Relaxed structures: Ba3C

In Ba3C, every Ba atom was replaced by Ca, Sr or Pb. Each began in the structure of Ba3C, and the atoms and the lattice relaxed within its symmetry.

Ba3C (Cmme), unstable to distortion according to a learned potential, relaxed in r2SCAN (our DFT code):
{"group": "Cmme", "cell": {"a": 7.139, "b": 22.903, "c": 4.092}, "sites": [["Ba", "4g", 0, 0.25, 0.2754], ["Ba", "8m", 0, 0.0675, 0.6836], ["C", "4a", 0.25, 0, 0]]}

Ba3C (Cmme), unstable to distortion according to a learned potential, relaxed in HISS (our DFT code):
{"group": "Cmme", "cell": {"a": 6.97, "b": 23.723, "c": 4.223}, "sites": [["Ba", "4g", 0, 0.25, 0.2611], ["Ba", "8m", 0, 0.0661, 0.6813], ["C", "4a", 0.25, 0, 0]]}

Ba3C (Cmme), unstable to distortion according to a learned potential, relaxed in rev-vdW-DF2 (CP2K):
{"group": "Cmme", "cell": {"a": 7.163, "b": 22.508, "c": 4.107}, "sites": [["Ba", "4g", 0, 0.25, 0.2646], ["Ba", "8m", 0, 0.0709, 0.6856], ["C", "4a", 0.25, 0, 0]]}

Ca3C (Cmme), unstable to distortion according to a learned potential, relaxed in r2SCAN (our DFT code):
{"group": "Cmme", "cell": {"a": 6.386, "b": 20.056, "c": 3.599}, "sites": [["C", "4a", 0.25, 0, 0], ["Ca", "4g", 0, 0.25, 0.2318], ["Ca", "8m", 0, 0.0696, 0.6637]]}

Ca3C (Cmme), unstable to distortion according to a learned potential, relaxed in PBEsol (our DFT code):
{"group": "Cmme", "cell": {"a": 6.278, "b": 19.727, "c": 3.536}, "sites": [["C", "4a", 0.25, 0, 0], ["Ca", "4g", 0, 0.25, 0.2328], ["Ca", "8m", 0, 0.0703, 0.6574]]}

Ca3C (Cmme), unstable to distortion according to a learned potential, relaxed in HSE06 (our DFT code):
{"group": "Cmme", "cell": {"a": 6.362, "b": 20.232, "c": 3.651}, "sites": [["C", "4a", 0.25, 0, 0], ["Ca", "4g", 0, 0.25, 0.2344], ["Ca", "8m", 0, 0.0686, 0.666]]}

Ca3C (Cmme), unstable to distortion according to a learned potential, relaxed in HISS (our DFT code):
{"group": "Cmme", "cell": {"a": 6.367, "b": 20.362, "c": 3.675}, "sites": [["C", "4a", 0.25, 0, 0], ["Ca", "4g", 0, 0.25, 0.2351], ["Ca", "8m", 0, 0.0675, 0.6661]]}

Sr3C (Cmme), unstable to distortion according to a learned potential, relaxed in r2SCAN (our DFT code):
{"group": "Cmme", "cell": {"a": 6.846, "b": 21.814, "c": 3.966}, "sites": [["C", "4a", 0.25, 0, 0], ["Sr", "4g", 0, 0.25, 0.2395], ["Sr", "8m", 0, 0.0686, 0.6795]]}

Sr3C (Cmme), unstable to distortion according to a learned potential, relaxed in PBEsol (our DFT code):
{"group": "Cmme", "cell": {"a": 6.708, "b": 21.332, "c": 3.863}, "sites": [["C", "4a", 0.25, 0, 0], ["Sr", "4g", 0, 0.25, 0.2416], ["Sr", "8m", 0, 0.0695, 0.6718]]}

Sr3C (Cmme), unstable to distortion according to a learned potential, relaxed in HSE06 (our DFT code):
{"group": "Cmme", "cell": {"a": 6.797, "b": 22.047, "c": 4.022}, "sites": [["C", "4a", 0.25, 0, 0], ["Sr", "4g", 0, 0.25, 0.2415], ["Sr", "8m", 0, 0.0677, 0.685]]}

Sr3C (Cmme), unstable to distortion according to a learned potential, relaxed in HISS (our DFT code):
{"group": "Cmme", "cell": {"a": 6.771, "b": 22.139, "c": 4.037}, "sites": [["C", "4a", 0.25, 0, 0], ["Sr", "4g", 0, 0.25, 0.2414], ["Sr", "8m", 0, 0.0667, 0.6819]]}

Sr3C (Cmme), unstable to distortion according to a learned potential, relaxed in rev-vdW-DF2 (CP2K):
{"group": "Cmme", "cell": {"a": 6.869, "b": 21.629, "c": 3.97}, "sites": [["C", "4a", 0.25, 0, 0], ["Sr", "4g", 0, 0.25, 0.242], ["Sr", "8m", 0, 0.0703, 0.6891]]}

Pb3C (Cmme), unstable to distortion according to a learned potential, relaxed in PBEsol (our DFT code):
{"group": "Cmme", "cell": {"a": 6.456, "b": 17.301, "c": 3.591}, "sites": [["C", "4a", 0.25, 0, 0], ["Pb", "4g", 0, 0.25, 0.25], ["Pb", "8m", 0, 0.0819, 0.7443]]}

Pb3C (Cmme), unstable to distortion according to a learned potential, relaxed in HSE06 (our DFT code):
{"group": "Cmme", "cell": {"a": 6.491, "b": 17.505, "c": 3.645}, "sites": [["C", "4a", 0.25, 0, 0], ["Pb", "4g", 0, 0.25, 0.272], ["Pb", "8m", 0, 0.081, 0.7576]]}

Pb3C (Cmme), unstable to distortion according to a learned potential, relaxed in HISS (our DFT code):
{"group": "Cmme", "cell": {"a": 6.446, "b": 17.427, "c": 3.647}, "sites": [["C", "4a", 0.25, 0, 0], ["Pb", "4g", 0, 0.25, 0.2881], ["Pb", "8m", 0, 0.0807, 0.762]]}

Pb3C (Cmme), unstable to distortion according to a learned potential, relaxed in rev-vdW-DF2 (CP2K):
{"group": "Cmme", "cell": {"a": 6.676, "b": 17.747, "c": 3.79}, "sites": [["C", "4a", 0.25, 0, 0], ["Pb", "4g", 0, 0.25, 0.2447], ["Pb", "8m", 0, 0.0815, 0.7542]]}

Sr3C (Cmme), held on the lattice of Ba3C, relaxed in r2SCAN (our DFT code):
{"group": "Cmme", "cell": {"a": 7.142, "b": 22.911, "c": 4.096}, "sites": [["C", "4a", 0.25, 0, 0], ["Sr", "4g", 0, 0.25, 0.245], ["Sr", "8m", 0, 0.0648, 0.7097]]}

Sr3C (Cmme), held on the lattice of Ba3C, relaxed in PBEsol (our DFT code):
{"group": "Cmme", "cell": {"a": 6.941, "b": 22.02, "c": 3.938}, "sites": [["C", "4a", 0.25, 0, 0], ["Sr", "4g", 0, 0.25, 0.244], ["Sr", "8m", 0, 0.067, 0.6933]]}

Sr3C (Cmme), held on the lattice of Ba3C, relaxed in HSE06 (our DFT code):
{"group": "Cmme", "cell": {"a": 7.145, "b": 23.526, "c": 4.203}, "sites": [["C", "4a", 0.25, 0, 0], ["Sr", "4g", 0, 0.25, 0.2469], ["Sr", "8m", 0, 0.0628, 0.7192]]}

Sr3C (Cmme), held on the lattice of Ba3C, relaxed in HISS (our DFT code):
{"group": "Cmme", "cell": {"a": 6.97, "b": 23.716, "c": 4.219}, "sites": [["C", "4a", 0.25, 0, 0], ["Sr", "4g", 0, 0.25, 0.2468], ["Sr", "8m", 0, 0.0625, 0.7103]]}

Sr3C (Cmme), held on the lattice of Ba3C, relaxed in rev-vdW-DF2 (CP2K):
{"group": "Cmme", "cell": {"a": 7.163, "b": 22.515, "c": 4.107}, "sites": [["C", "4a", 0.25, 0, 0], ["Sr", "4g", 0, 0.25, 0.2458], ["Sr", "8m", 0, 0.067, 0.7154]]}
